Relaxed point defects in Al2SbAs (I-42d)

Each is one defect in a periodic cell, named by the atoms that it adds and removes. Nearby atoms may have rearranged, and its site needn't be the most stable one. Unless it was free, the lattice is the bulk crystal's, which may come from another functional.

Ge in place of one As atom (Al64As31GeSb32, charge -1), relaxed in r2SCAN:
128
Lattice="0 -11.8595 -11.8199 -11.8595 0 -11.8199 11.8595 0 -11.8199" pbc="T T T"
Al -1.459 -10.576 -31.006
Sb 2.97 -8.892 -29.534
As 0.003 -5.936 -29.548
Al -4.586 -10.375 -28.074
Al 1.289 -10.392 -28.098
Al -1.323 -7.431 -28.075
Sb 2.962 -11.843 -26.599
As -5.925 -8.897 -26.595
As 0.011 -8.886 -26.583
Al -7.41 -10.218 -25.117
Al -1.484 -10.222 -25.135
Al 4.443 -10.228 -25.122
Al -4.443 -7.57 -25.119
Al 1.477 -7.567 -25.114
Al -1.487 -4.294 -25.119
Sb 5.927 -11.858 -23.642
As -2.961 -8.898 -23.642
As 2.967 -8.894 -23.64
Sb 0.001 -5.928 -23.639
As 2.965 -2.966 -23.637
Sb 0 0.001 -23.63
Al -4.291 -10.376 -22.166
Al 1.639 -10.38 -22.168
Al 7.568 -10.386 -22.167
Al -7.569 -7.412 -22.163
Al -1.642 -7.409 -22.167
Al 4.289 -7.412 -22.161
Al -4.291 -4.448 -22.164
Al 1.631 -4.446 -22.16
Al -10.219 -10.374 -22.148
Al -1.642 -1.485 -22.149
As 8.886 -11.852 -20.694
Sb -5.931 -8.897 -20.683
Sb -0.001 -8.894 -20.687
Sb 5.934 -8.892 -20.686
Sb 11.845 -8.896 -20.681
As -2.963 -5.928 -20.685
As 2.966 -5.928 -20.684
As 8.895 -5.931 -20.683
Sb 0.014 -2.963 -20.683
Sb 5.925 -2.968 -20.686
Al -7.426 -10.534 -19.208
Al -1.482 -10.533 -19.209
Al 4.455 -10.534 -19.208
Al -10.375 -7.272 -19.209
Al -4.449 -7.253 -19.213
Al 7.415 -7.255 -19.196
Al 1.479 -7.25 -19.207
Al -7.41 -4.607 -19.212
Al -1.483 -4.588 -19.21
Al 4.445 -4.604 -19.196
Al -4.434 -1.326 -19.208
Al 1.458 -1.283 -19.187
Sb -2.966 -8.893 -17.73
Sb 2.967 -8.892 -17.732
Sb 8.898 -8.896 -17.747
As -5.929 -5.93 -17.732
As -0.002 -5.924 -17.729
As 5.93 -5.93 -17.729
Sb -8.893 -2.967 -17.729
Sb -2.969 -2.967 -17.714
Sb 2.962 -2.964 -17.747
As -5.924 0 -17.729
Ge -0.001 -0.001 -17.723
As 5.924 0 -17.729
Al -4.61 -10.377 -16.255
Al 1.327 -10.373 -16.253
Al -7.252 -7.415 -16.263
Al -1.325 -7.408 -16.253
Al 4.609 -7.413 -16.251
Al -10.534 -4.452 -16.252
Al -4.607 -4.444 -16.263
Al 1.324 -4.43 -16.255
Al 7.251 -4.447 -16.251
Al -7.25 -1.482 -16.254
Al -1.288 -1.469 -16.277
Al 4.587 -1.485 -16.254
As -5.93 -8.893 -14.773
As -0.001 -8.893 -14.773
Sb -8.891 -5.933 -14.774
Sb -2.968 -5.927 -14.774
Sb 2.963 -5.928 -14.781
Sb 8.896 -5.933 -14.782
As -11.858 -2.966 -14.773
As -5.929 -2.966 -14.773
As -0.01 -2.974 -14.762
As 5.926 -2.962 -14.776
Sb -2.962 -0.017 -14.779
Al -1.482 -10.223 -13.294
Al -4.444 -7.571 -13.299
Al 1.488 -7.567 -13.298
Al -7.415 -4.288 -13.299
Al -1.477 -4.294 -13.294
Al 4.444 -4.291 -13.3
Al -10.378 -1.637 -13.293
Al -4.442 -1.632 -13.302
Al 1.486 -1.639 -13.315
Al 7.41 -1.641 -13.297
As -2.965 -8.894 -11.818
As 2.965 -8.896 -11.819
Sb -5.93 -5.929 -11.819
Sb 0 -5.932 -11.818
Sb 5.93 -5.93 -11.822
As -2.966 -2.966 -11.82
As 2.963 -2.963 -11.822
As 8.895 -2.964 -11.82
Sb -5.926 -0.001 -11.822
Sb 0.001 -0.001 -11.826
Al -1.631 -7.414 -10.339
Al 1.643 -4.45 -10.346
Al -4.288 -4.447 -10.34
Al -7.568 -1.473 -10.347
Al -1.638 -1.481 -10.347
Al 4.292 -1.484 -10.345
As 2.964 -5.931 -8.864
Sb 0.001 -2.966 -8.866
Sb 5.931 -2.963 -8.863
As -8.885 -0.007 -8.875
As -2.965 -0.001 -8.865
As 2.967 0.001 -8.865
Al -1.478 -4.61 -7.386
Al -4.455 -1.325 -7.389
Al 1.484 -1.327 -7.389
Sb -2.967 -2.967 -5.912
As 0.001 0 -5.91
Al -1.326 -1.487 -4.434
Sb -2.966 -0.001 -2.956
Sb 2.965 0.001 -2.955

Ge in place of one As atom (Al64As31GeSb32, charge +1), relaxed in r2SCAN:
128
Lattice="0 -11.8595 -11.8199 -11.8595 0 -11.8199 11.8595 0 -11.8199" pbc="T T T"
Al -1.497 -10.547 -31.016
As -5.928 -11.857 -29.541
Sb 2.936 -8.927 -29.54
As -0.005 -5.935 -29.538
Al -4.602 -10.37 -28.063
Al -1.334 -7.422 -28.063
Al 1.28 -10.421 -28.002
Sb -2.974 -11.852 -26.571
As -5.931 -8.895 -26.584
As -0.014 -8.889 -26.566
As 5.924 -8.9 -26.594
Sb -2.966 -5.934 -26.585
Sb 2.954 -5.935 -26.588
As -0.003 -2.966 -26.589
Al -7.415 -10.221 -25.108
Al -1.495 -10.213 -25.078
Al 4.449 -10.218 -25.096
Al -4.447 -7.571 -25.103
Al 1.48 -7.567 -25.09
Al -1.487 -4.289 -25.11
Sb -5.926 -11.858 -23.637
As -8.895 -8.896 -23.631
As -2.976 -8.887 -23.61
As 2.962 -8.899 -23.628
Sb -5.931 -5.931 -23.63
Sb -0.01 -5.929 -23.631
Sb 5.927 -5.931 -23.637
As -2.967 -2.967 -23.631
Al 7.557 -10.373 -22.167
Al 1.645 -4.452 -22.16
Al -10.225 -10.381 -22.15
Al -4.297 -10.382 -22.141
Al 1.638 -10.379 -22.142
Al -7.571 -7.416 -22.15
Al -1.641 -7.406 -22.139
Al 4.29 -7.414 -22.146
Al -4.29 -4.448 -22.15
Al -1.637 -1.482 -22.15
As 8.873 -11.853 -20.709
Sb -5.936 -8.895 -20.668
Sb -0.002 -8.895 -20.671
Sb 5.929 -8.895 -20.679
As -8.893 -5.942 -20.667
As -2.969 -5.922 -20.667
As 2.964 -5.933 -20.681
As 8.892 -5.93 -20.68
Sb -5.924 -2.97 -20.668
Sb 0.01 -2.976 -20.695
Sb 5.927 -2.969 -20.679
Al -7.421 -10.55 -19.195
Al -1.482 -10.539 -19.195
Al 4.449 -10.534 -19.196
Al -10.393 -7.268 -19.192
Al -4.445 -7.259 -19.193
Al 1.482 -7.254 -19.195
Al 7.403 -7.248 -19.194
Al -7.417 -4.604 -19.193
Al -1.47 -4.595 -19.193
Al 4.453 -4.616 -19.194
Al -4.441 -1.314 -19.195
Al 1.494 -1.318 -19.197
Ge -0.002 -0.003 -17.787
Sb -2.966 -8.899 -17.722
Sb 2.965 -8.896 -17.723
Sb 8.884 -8.887 -17.737
As -5.931 -5.931 -17.725
As 0.002 -5.929 -17.719
As 5.928 -5.932 -17.718
Sb -8.897 -2.965 -17.722
Sb 2.973 -2.977 -17.738
Sb 8.891 -2.968 -17.722
Sb -2.939 -2.936 -17.721
As 5.925 -0.007 -17.721
Al -4.606 -10.383 -16.247
Al 1.325 -10.378 -16.244
Al -7.266 -7.417 -16.23
Al -1.323 -7.417 -16.247
Al 4.603 -7.415 -16.239
Al -10.54 -4.447 -16.245
Al -4.596 -4.445 -16.229
Al 1.331 -4.442 -16.243
Al 7.253 -4.449 -16.238
Al -7.256 -1.481 -16.247
Al 4.599 -1.494 -16.243
Al -1.282 -1.443 -16.181
As -0.001 -8.896 -14.77
Sb -2.959 -5.931 -14.769
Sb 2.964 -5.931 -14.765
As -5.927 -2.963 -14.774
As 5.928 -2.968 -14.764
Sb -8.894 -0.001 -14.77
Sb 2.971 -0.014 -14.751
Sb 8.891 -0.002 -14.769
As 0.01 -2.975 -14.746
Al -1.485 -10.221 -13.292
Al -4.453 -7.57 -13.289
Al 1.484 -7.575 -13.29
Al -7.41 -4.293 -13.29
Al -1.483 -4.298 -13.27
Al 4.445 -4.293 -13.284
Al 1.493 -1.653 -13.257
Al -10.377 -1.641 -13.293
Al -4.451 -1.646 -13.276
Al 7.412 -1.642 -13.288
As -2.971 -8.893 -11.825
Sb 0.007 -5.934 -11.811
As -8.892 -2.97 -11.825
As -2.964 -2.966 -11.808
As 2.974 -2.978 -11.789
Sb -0.001 -0.003 -11.806
Sb 5.921 -0.006 -11.817
Sb 11.858 -0.002 -11.819
Al -1.649 -7.411 -10.339
Al 1.638 -4.459 -10.318
Al -4.293 -4.45 -10.326
Al -7.561 -1.49 -10.346
Al -1.64 -1.485 -10.322
Al 4.295 -1.483 -10.32
Sb -0.015 -8.888 -8.875
Sb -0.001 -2.97 -8.85
As -8.877 -0.009 -8.888
As -2.967 -0.003 -8.852
As 2.965 -0.001 -8.852
Al -1.485 -4.61 -7.374
Al -4.452 -1.33 -7.376
Al 1.479 -1.325 -7.376
As -0.001 -0.002 -5.899
Al -1.329 -1.486 -4.424

Ge in place of one As atom (Al64As31GeSb32, atomic moments summing to 0.5 μB), relaxed in r2SCAN:
128
Lattice="0 -11.8595 -11.8199 -11.8595 0 -11.8199 11.8595 0 -11.8199" pbc="T T T"
Al -1.489 -10.555 -31.013
Sb 2.943 -8.917 -29.539
As 0.001 -5.935 -29.544
Al -4.599 -10.372 -28.071
Al -1.328 -7.425 -28.071
Al 1.279 -10.418 -28.031
As -5.929 -8.896 -26.588
As -0.005 -8.887 -26.572
As 5.925 -8.899 -26.594
Sb 2.959 -5.934 -26.591
As -0.001 -2.965 -26.59
Al -7.413 -10.221 -25.113
Al -1.49 -10.218 -25.103
Al 4.446 -10.224 -25.107
Al -4.446 -7.57 -25.113
Al 1.476 -7.566 -25.101
Al -1.486 -4.294 -25.116
As -8.896 -8.896 -23.637
As -2.97 -8.892 -23.625
As 2.961 -8.897 -23.634
Sb -5.932 -5.932 -23.635
Sb -0.007 -5.93 -23.632
Sb 5.928 -5.93 -23.633
As -2.965 -2.968 -23.638
Sb -0.001 0 -23.636
Al -10.221 -10.377 -22.152
Al -4.293 -10.38 -22.153
Al 1.638 -10.379 -22.153
Al 7.561 -10.378 -22.167
Al -7.572 -7.415 -22.158
Al -1.642 -7.41 -22.152
Al 4.286 -7.413 -22.153
Al 1.639 -4.45 -22.161
Al -4.291 -4.448 -22.16
Al -1.641 -1.485 -22.154
As 8.878 -11.854 -20.703
Sb -5.935 -8.896 -20.677
Sb -0.004 -8.896 -20.677
Sb 5.927 -8.893 -20.681
Sb 11.842 -8.891 -20.693
As -8.895 -5.937 -20.676
As -2.968 -5.925 -20.677
As 2.963 -5.931 -20.68
As 8.894 -5.93 -20.679
Sb -5.929 -2.97 -20.676
Sb 0.012 -2.971 -20.693
Sb 5.927 -2.969 -20.68
Al -7.422 -10.543 -19.203
Al -1.484 -10.536 -19.201
Al 4.449 -10.534 -19.202
Al -10.387 -7.27 -19.204
Al -4.446 -7.26 -19.204
Al 1.479 -7.254 -19.201
Al 7.408 -7.252 -19.193
Al -7.417 -4.604 -19.202
Al -1.475 -4.593 -19.205
Al 4.448 -4.611 -19.193
Al -4.441 -1.321 -19.204
Al 1.484 -1.307 -19.194
Ge -0.004 -0.002 -17.773
Sb -2.966 -8.895 -17.723
Sb 2.964 -8.894 -17.726
Sb 8.889 -8.89 -17.74
As -5.931 -5.932 -17.731
As -0.003 -5.928 -17.725
As 5.928 -5.932 -17.724
Sb -8.897 -2.966 -17.722
Sb 2.967 -2.972 -17.741
Sb 8.891 -2.967 -17.725
Sb -2.946 -2.946 -17.719
As -5.928 -0.001 -17.727
As 5.925 -0.002 -17.725
Al -4.607 -10.381 -16.25
Al 1.324 -4.437 -16.252
Al -7.255 -1.481 -16.25
Al 4.595 -1.492 -16.252
Al 1.324 -10.377 -16.249
Al -7.261 -7.416 -16.242
Al -1.324 -7.414 -16.249
Al 4.607 -7.415 -16.247
Al -10.538 -4.449 -16.248
Al -4.601 -4.447 -16.242
Al 7.249 -4.448 -16.247
Al -1.283 -1.447 -16.21
As -0.001 -8.896 -14.771
Sb -2.963 -5.93 -14.771
Sb 2.961 -5.93 -14.776
Sb 8.893 -5.933 -14.776
As -5.929 -2.964 -14.773
As 0.002 -2.977 -14.751
As 5.927 -2.966 -14.769
Sb -2.973 0.001 -14.763
Sb 2.968 -0.005 -14.764
Sb 8.892 -0.003 -14.772
Al -1.484 -10.223 -13.295
Al -4.453 -7.569 -13.293
Al 1.485 -7.57 -13.296
Al -7.411 -4.294 -13.293
Al -1.48 -4.299 -13.28
Al 4.444 -4.294 -13.294
Al -10.378 -1.638 -13.294
Al -4.45 -1.639 -13.286
Al 1.487 -1.647 -13.282
Al 7.41 -1.642 -13.293
As -2.97 -8.894 -11.823
Sb 0.003 -5.936 -11.811
As -8.894 -2.969 -11.823
As -2.965 -2.966 -11.814
As 2.968 -2.972 -11.805
Sb -5.927 0.001 -11.817
Sb -0.001 -0.002 -11.813
Sb 5.923 -0.003 -11.819
Al -1.645 -7.413 -10.34
Al 1.639 -4.454 -10.333
Al -4.29 -4.448 -10.332
Al -7.565 -1.485 -10.347
Al -1.64 -1.485 -10.333
Al 4.291 -1.484 -10.333
Sb -0.001 -2.969 -8.856
As -8.881 -0.009 -8.882
As -2.967 -0.002 -8.857
As 2.964 -0.001 -8.858
Al -1.482 -4.609 -7.379
Al -4.453 -1.328 -7.382
Al 1.482 -1.328 -7.382
As -0.001 -0.002 -5.905
Al -1.327 -1.486 -4.429
Sb 2.964 0 -2.952

Be in place of one Al atom (Al63As32BeSb32, charge -1), relaxed in r2SCAN:
128
Lattice="0 -11.8595 -11.8199 -11.8595 0 -11.8199 11.8595 0 -11.8199" pbc="T T T"
Al -1.44 -10.506 -31.071
Sb -2.956 -8.904 -29.562
Al -4.607 -10.369 -28.072
Al 1.324 -10.374 -28.088
Al -1.33 -7.414 -28.08
Sb 8.899 -11.856 -26.584
As -5.942 -8.9 -26.581
As -0.001 -8.896 -26.597
As 0 -2.959 -26.585
Al -7.456 -10.195 -25.076
Al -1.488 -10.22 -25.122
Al 4.445 -10.224 -25.122
Al -4.455 -7.567 -25.116
Al 1.481 -7.569 -25.121
Al -1.488 -4.287 -25.119
As -8.976 -8.984 -23.551
As -2.968 -8.896 -23.639
As 2.964 -8.896 -23.64
Sb -5.944 -5.939 -23.63
Sb -0.001 -5.928 -23.64
As -2.959 -2.958 -23.635
Sb -11.766 -11.776 -23.539
Be -10.2 -10.381 -22.172
Al -4.303 -10.38 -22.164
Al 1.638 -10.38 -22.164
Al 7.579 -10.38 -22.163
Al -7.612 -7.453 -22.184
Al -1.642 -7.411 -22.165
Al 4.29 -7.411 -22.162
Al -4.291 -4.448 -22.167
Al 1.639 -4.439 -22.16
Al -1.604 -1.445 -22.192
As -8.986 -11.761 -20.768
Sb -11.755 -8.991 -20.787
Sb -5.942 -8.897 -20.685
Sb -0.003 -8.896 -20.683
Sb 5.929 -8.897 -20.684
As -8.899 -5.941 -20.686
As -2.966 -5.93 -20.683
As 2.964 -5.929 -20.682
Sb -5.931 -2.967 -20.681
Sb -0.003 -2.956 -20.684
As -2.955 0 -20.685
Al 1.503 -1.282 -19.252
Al -7.455 -10.558 -19.25
Al -1.485 -10.538 -19.204
Al 4.448 -10.533 -19.204
Al -10.411 -7.295 -19.25
Al -4.456 -7.263 -19.214
Al 1.483 -7.257 -19.204
Al 7.416 -7.256 -19.205
Al -7.42 -4.614 -19.214
Al -1.475 -4.602 -19.212
Al 4.45 -4.597 -19.207
Al -4.443 -1.319 -19.213
As -5.945 -11.854 -17.741
Sb -8.895 -8.892 -17.742
Sb -2.967 -8.893 -17.726
Sb 2.964 -8.896 -17.721
As -11.857 -5.94 -17.738
As -5.932 -5.932 -17.73
As -0.002 -5.933 -17.726
As 5.929 -5.93 -17.728
Sb -8.894 -2.968 -17.729
Sb -2.967 -2.966 -17.731
Sb 2.954 -2.953 -17.744
As -5.93 -0.003 -17.726
As -0.001 -0.001 -17.74
Al -4.608 -10.384 -16.255
Al -7.261 -7.421 -16.259
Al -10.542 -4.448 -16.253
Al -4.607 -4.449 -16.253
Al 1.33 -4.447 -16.253
Al 7.254 -4.447 -16.252
Al -1.32 -1.48 -16.261
Al 4.603 -1.487 -16.263
Al 1.325 -10.38 -16.237
Al -1.318 -7.423 -16.243
Al 4.606 -7.411 -16.243
Al -7.263 -1.479 -16.245
As -5.928 -8.895 -14.774
As 0.002 -8.9 -14.759
Sb -8.894 -5.928 -14.776
Sb -2.967 -5.933 -14.775
Sb 2.955 -5.942 -14.763
Sb 8.892 -5.933 -14.774
As -5.932 -2.967 -14.773
As -0.003 -2.967 -14.775
As 5.926 -2.966 -14.775
Sb -8.897 -0.004 -14.758
Sb -2.969 -0.004 -14.779
Sb 2.962 0 -14.782
Al -1.445 -10.255 -13.256
Al -4.439 -7.579 -13.29
Al 1.509 -7.613 -13.254
Al -7.421 -4.283 -13.29
Al -1.479 -4.299 -13.291
Al 4.446 -4.299 -13.3
Al -10.411 -1.605 -13.257
Al -4.455 -1.635 -13.291
Al 1.484 -1.641 -13.302
Al 7.416 -1.643 -13.301
As -2.954 -8.9 -11.816
Sb -5.93 -5.931 -11.823
Sb -0.002 -5.944 -11.818
As -8.899 -2.954 -11.816
As -2.968 -2.967 -11.82
As 2.964 -2.967 -11.82
Sb -5.944 0 -11.819
Sb -0.003 -0.002 -11.822
Sb 5.93 -0.001 -11.82
Al -1.6 -7.455 -10.309
Al -4.292 -4.451 -10.337
Al 1.638 -4.462 -10.347
Al -1.644 -1.485 -10.341
Al 4.29 -1.484 -10.344
Al -7.618 -1.436 -10.317
As -2.958 -5.942 -8.868
Sb -5.946 -2.954 -8.877
Sb -0.001 -2.969 -8.867
As -2.969 -0.001 -8.863
As 2.963 -0.001 -8.862
Al -1.485 -4.611 -7.387
Al -4.46 -1.329 -7.39
Al 1.477 -1.329 -7.386
Sb -2.968 -2.965 -5.912
As -0.002 -0.002 -5.904
Al -1.331 -1.487 -4.427

V in place of one Al atom (Al23As12Sb12V, charge +2), relaxed in r2SCAN+rVV10:
48
Lattice="2.9571 -8.8713 -5.8919 2.9571 8.8713 -5.8919 8.8713 -2.9571 5.8919" pbc="T T T"
Sb 5.93 -2.979 -8.837
Al 4.389 -4.582 -7.392
Al 4.406 1.28 -7.363
Al 7.356 -1.331 -7.343
As 5.838 -5.964 -5.863
Sb 8.85 -2.977 -5.905
As 5.91 0.014 -5.893
As 11.822 -0.009 -5.878
Sb 2.974 2.97 -5.92
Sb 8.865 2.951 -5.868
As 5.924 5.888 -5.89
Sb 3.005 -8.831 -5.803
V 4.621 -7.397 -4.381
Al 13.117 -4.481 -4.374
Al 7.216 -4.437 -4.387
Al 4.589 -1.467 -4.426
Al 10.475 -1.484 -4.418
Al 7.22 1.477 -4.402
Al 4.601 4.416 -4.421
As 5.9 -8.871 -2.966
Sb 2.97 -5.945 -3.017
Sb 8.882 -5.911 -2.956
As 11.814 -2.961 -2.967
As 5.906 -2.938 -2.955
Sb 2.944 0.011 -2.967
Sb 8.87 0.007 -2.954
As 5.905 2.96 -2.937
As 11.826 2.985 -2.919
Sb 8.883 5.912 -2.918
Al 10.349 -10.147 -1.48
Al 7.408 -7.515 -1.46
Al 4.483 -4.268 -1.471
Al 10.333 -4.262 -1.476
Al 1.538 -1.645 -1.474
Al 7.402 -1.631 -1.485
Al 4.441 1.61 -1.497
Al 10.347 1.633 -1.482
Al 7.385 4.273 -1.473
Sb 11.829 -5.895 -0.015
As 8.865 -2.95 -0.009
Sb 5.931 0.013 -0.018
As 8.883 2.963 -0.017
Al 10.157 -7.33 1.432
Al 4.318 -1.485 1.426
Al 10.199 -1.475 1.439
Al 7.561 -4.418 1.464
Al 7.56 1.49 1.466
As 8.877 -0.011 2.922

V in place of one Al atom (Al23As12Sb12V, atomic moments summing to 1.8 μB), loosely relaxed in r2SCAN+rVV10:
48
Lattice="2.9571 -8.8713 -5.8919 2.9571 8.8713 -5.8919 8.8713 -2.9571 5.8919" pbc="T T T"
Sb 5.92 0.01 -11.755
Sb 5.913 -2.957 -8.847
As 8.889 -0.032 -8.802
Al 4.427 -4.587 -7.382
Al 4.427 1.318 -7.371
Al 7.384 -1.338 -7.349
As 5.919 -5.904 -5.923
Sb 8.872 -2.967 -5.887
As 5.91 0.002 -5.897
As 11.836 -0.005 -5.879
As 5.91 5.912 -5.893
V 4.648 -7.387 -4.394
Al 7.225 -4.437 -4.418
Al 13.138 -4.439 -4.423
Al 4.586 -1.476 -4.425
Al 10.503 -1.48 -4.415
Al 7.243 1.481 -4.433
Al 4.589 4.434 -4.426
Sb 2.944 -5.904 -2.957
As 5.91 -2.951 -2.953
As 11.822 -2.963 -2.951
Sb 2.953 -0.001 -2.952
Sb 8.869 0.003 -2.95
As 5.924 2.961 -2.967
Sb 8.866 -5.918 -2.948
As 11.82 2.97 -2.94
Sb 8.878 5.913 -2.937
Al 10.353 -10.185 -1.465
Al 7.406 -7.562 -1.46
Al 4.432 -4.272 -1.48
Al 10.339 -4.273 -1.479
Al 1.477 -1.629 -1.463
Al 7.388 -1.634 -1.477
Al 4.442 1.648 -1.499
Al 10.344 1.64 -1.475
Al 7.388 4.277 -1.477
Sb 5.921 -5.909 -0.011
Sb 11.823 -5.908 -0.015
As 8.865 -2.954 -0.007
Sb 5.906 0.006 -0.014
Sb 11.822 0 -0.009
As 8.864 2.955 -0.006
Al 10.183 -7.371 1.472
Al 7.549 -4.43 1.468
Al 4.282 -1.483 1.467
Al 10.189 -1.479 1.469
Al 7.542 1.478 1.469
As 8.865 -0.002 2.937

V in place of one Al atom (Al23As12Sb12V, charge -2, atomic moments summing to 2.8 μB), relaxed in r2SCAN+rVV10:
48
Lattice="2.9571 -8.8713 -5.8919 2.9571 8.8713 -5.8919 8.8713 -2.9571 5.8919" pbc="T T T"
Sb 5.911 -2.905 -8.885
As 8.851 -0.07 -8.713
Al 4.437 -4.536 -7.444
Al 4.466 1.339 -7.38
Al 7.414 -1.392 -7.293
As 5.95 -5.796 -6.055
As 5.909 -0.015 -5.884
As 11.873 -0.018 -5.862
As 5.888 5.933 -5.889
Sb 3.018 -8.792 -5.835
Sb 8.888 -3.022 -5.816
Al 13.169 -4.38 -4.485
Al 7.267 1.481 -4.452
V 4.828 -7.325 -4.42
Al 7.167 -4.494 -4.4
Al 4.569 -1.474 -4.415
Al 10.533 -1.492 -4.413
Al 4.581 4.448 -4.425
Sb 3.006 -5.949 -2.967
Sb 8.872 -0.014 -2.952
As 11.82 2.949 -2.955
As 5.945 2.958 -2.996
Sb 8.837 -5.96 -2.933
As 5.886 -2.96 -2.946
As 11.835 -2.971 -2.934
Sb 2.921 -0.013 -2.941
Al 10.384 -10.219 -1.456
Al 4.382 -4.283 -1.479
Al 10.325 -4.291 -1.487
Al 7.352 -1.626 -1.47
Al 10.346 1.633 -1.475
Al 4.416 1.684 -1.536
Al 7.396 4.286 -1.488
Al 7.389 -7.625 -1.432
Al 1.407 -1.612 -1.43
Sb 5.926 -5.902 -0.035
Sb 11.813 -5.917 -0.013
As 8.848 -2.957 -0.014
Sb 5.849 0.018 -0.013
Sb 11.819 -0.013 -0.001
As 8.865 2.957 -0.014
Al 7.523 1.482 1.449
Al 10.227 -7.417 1.522
Al 7.537 -4.443 1.475
Al 4.207 -1.451 1.516
Al 10.171 -1.479 1.474
Sb 5.917 -2.937 2.928
As 8.846 0.014 2.921

V in place of one Al atom (Al23As12Sb12V, charge -4, atomic moments summing to 2.9 μB), relaxed in r2SCAN+rVV10:
48
Lattice="2.9571 -8.8713 -5.8919 2.9571 8.8713 -5.8919 8.8713 -2.9571 5.8919" pbc="T T T"
Sb 5.911 -2.86 -8.909
As 8.865 -0.07 -8.636
Al 4.43 -4.521 -7.5
Al 4.468 1.345 -7.378
Al 7.42 -1.404 -7.239
As 5.909 -5.819 -6.143
Sb 2.96 -2.989 -5.897
As 5.893 -0.016 -5.883
Sb 3.045 -8.719 -5.821
Sb 8.808 -3.111 -5.758
As 11.884 -0.042 -5.83
Al 13.173 -4.331 -4.508
Al 7.267 1.486 -4.462
V 4.951 -7.314 -4.386
Al 4.578 -1.488 -4.401
Al 10.503 -1.535 -4.429
Al 4.574 4.467 -4.426
Al 7.047 -4.675 -4.333
Sb 3.043 -5.969 -2.966
Sb 2.926 -0.015 -2.954
Sb 8.876 -0.018 -2.98
As 5.942 2.968 -3.024
Sb 8.872 -5.982 -2.922
As 5.892 -2.975 -2.945
As 11.829 -2.968 -2.929
Al 10.378 -10.216 -1.467
Al 4.387 -4.279 -1.458
Al 10.35 -4.314 -1.467
Al 7.373 -1.635 -1.473
Al 10.335 1.643 -1.481
Al 4.429 1.682 -1.541
Al 7.363 4.315 -1.491
Al 7.431 -7.634 -1.403
Al 1.399 -1.578 -1.405
Sb 5.951 -5.905 -0.04
As 8.858 -2.975 -0.022
As 2.928 -2.915 0.002
Sb 5.872 0.019 -0.045
Sb 11.81 -0.003 -0.014
As 8.862 2.991 -0.045
Al 7.535 1.501 1.419
Al 7.53 -4.43 1.498
Al 10.169 -1.487 1.471
Al 4.159 -1.347 1.489
Al 10.243 -7.437 1.558
As 8.868 -5.912 2.942
Sb 5.875 -2.9 2.901
As 8.83 0.018 2.877

V in place of one Al atom (Al23As12Sb12V, charge -3, atomic moments summing to 3 μB), relaxed in r2SCAN+rVV10:
48
Lattice="2.9571 -8.8713 -5.8919 2.9571 8.8713 -5.8919 8.8713 -2.9571 5.8919" pbc="T T T"
Sb 5.91 -2.877 -8.894
As 8.878 -0.083 -8.674
Al 4.439 -4.534 -7.47
Al 4.463 1.346 -7.388
Al 7.422 -1.391 -7.272
As 5.918 -5.815 -6.08
As 5.896 -0.014 -5.887
Sb 3.032 -8.739 -5.819
Sb 8.852 -3.062 -5.786
As 11.876 -0.017 -5.845
Al 13.171 -4.354 -4.508
Al 7.264 1.485 -4.462
V 4.902 -7.333 -4.381
Al 7.118 -4.582 -4.379
Al 4.568 -1.48 -4.415
Al 10.521 -1.506 -4.431
Al 4.578 4.463 -4.427
Sb 3.013 -5.958 -2.98
Sb 8.878 -0.012 -2.967
As 5.934 2.958 -3.005
Sb 8.858 -5.967 -2.929
As 5.895 -2.965 -2.949
As 11.829 -2.969 -2.935
Sb 2.926 -0.012 -2.94
As 11.821 2.962 -2.946
Al 10.37 -10.223 -1.458
Al 4.383 -4.283 -1.485
Al 10.342 -4.305 -1.478
Al 7.368 -1.626 -1.473
Al 10.341 1.642 -1.477
Al 4.416 1.682 -1.516
Al 7.376 4.296 -1.49
Al 7.411 -7.625 -1.43
Al 1.4 -1.586 -1.407
Sb 5.934 -5.905 -0.044
Sb 11.82 -5.935 -0.008
As 8.857 -2.966 -0.017
As 2.933 -2.93 -0.002
Sb 5.862 0.007 -0.022
Sb 11.814 -0.007 -0.004
As 8.855 2.967 -0.024
Al 7.526 1.483 1.437
Al 10.229 -7.419 1.545
Al 7.535 -4.441 1.478
Al 10.172 -1.482 1.474
Al 4.189 -1.409 1.5
Sb 5.897 -2.932 2.913
As 8.834 0.01 2.906

V in place of one Al atom (Al23As12Sb12V, charge -1, atomic moments summing to 2.4 μB), loosely relaxed in r2SCAN+rVV10:
48
Lattice="2.9571 -8.8713 -5.8919 2.9571 8.8713 -5.8919 8.8713 -2.9571 5.8919" pbc="T T T"
Sb 5.906 -2.917 -8.885
As 8.841 -0.069 -8.75
Al 4.428 -4.538 -7.433
Al 4.444 1.329 -7.371
Al 7.389 -1.376 -7.315
As 5.966 -5.793 -6.039
Sb 8.898 -2.983 -5.854
As 5.903 -0.014 -5.885
As 11.852 -0.009 -5.863
Sb 2.981 -8.822 -5.837
V 4.793 -7.339 -4.457
Al 13.142 -4.399 -4.462
Al 7.227 -4.441 -4.424
Al 4.574 -1.482 -4.416
Al 10.521 -1.48 -4.399
Al 7.252 1.476 -4.447
Al 4.583 4.448 -4.433
Sb 2.978 -5.962 -2.974
As 5.941 2.968 -2.993
Sb 8.838 -5.947 -2.935
As 5.895 -2.968 -2.948
As 11.819 -2.971 -2.932
Sb 2.943 -0.002 -2.941
Sb 8.861 -0.004 -2.94
As 11.82 2.967 -2.941
Al 4.394 -4.298 -1.487
Al 10.324 -4.29 -1.476
Al 7.361 -1.637 -1.468
Al 10.345 1.638 -1.472
Al 4.449 1.675 -1.524
Al 7.395 4.279 -1.482
Al 10.373 -10.201 -1.45
Al 7.388 -7.619 -1.45
Al 1.44 -1.611 -1.437
Sb 5.926 -5.915 -0.023
Sb 11.813 -5.918 -0.006
As 2.952 -2.95 -0.005
As 8.854 -2.957 -0.005
Sb 5.87 0.007 -0.008
Sb 11.816 -0.008 -0.001
As 8.859 2.952 -0.007
Al 10.212 -7.404 1.515
Al 7.538 -4.438 1.475
Al 4.246 -1.478 1.513
Al 10.178 -1.478 1.476
Al 7.524 1.478 1.46
As 8.85 0.008 2.932
Sb 5.925 -2.948 2.952
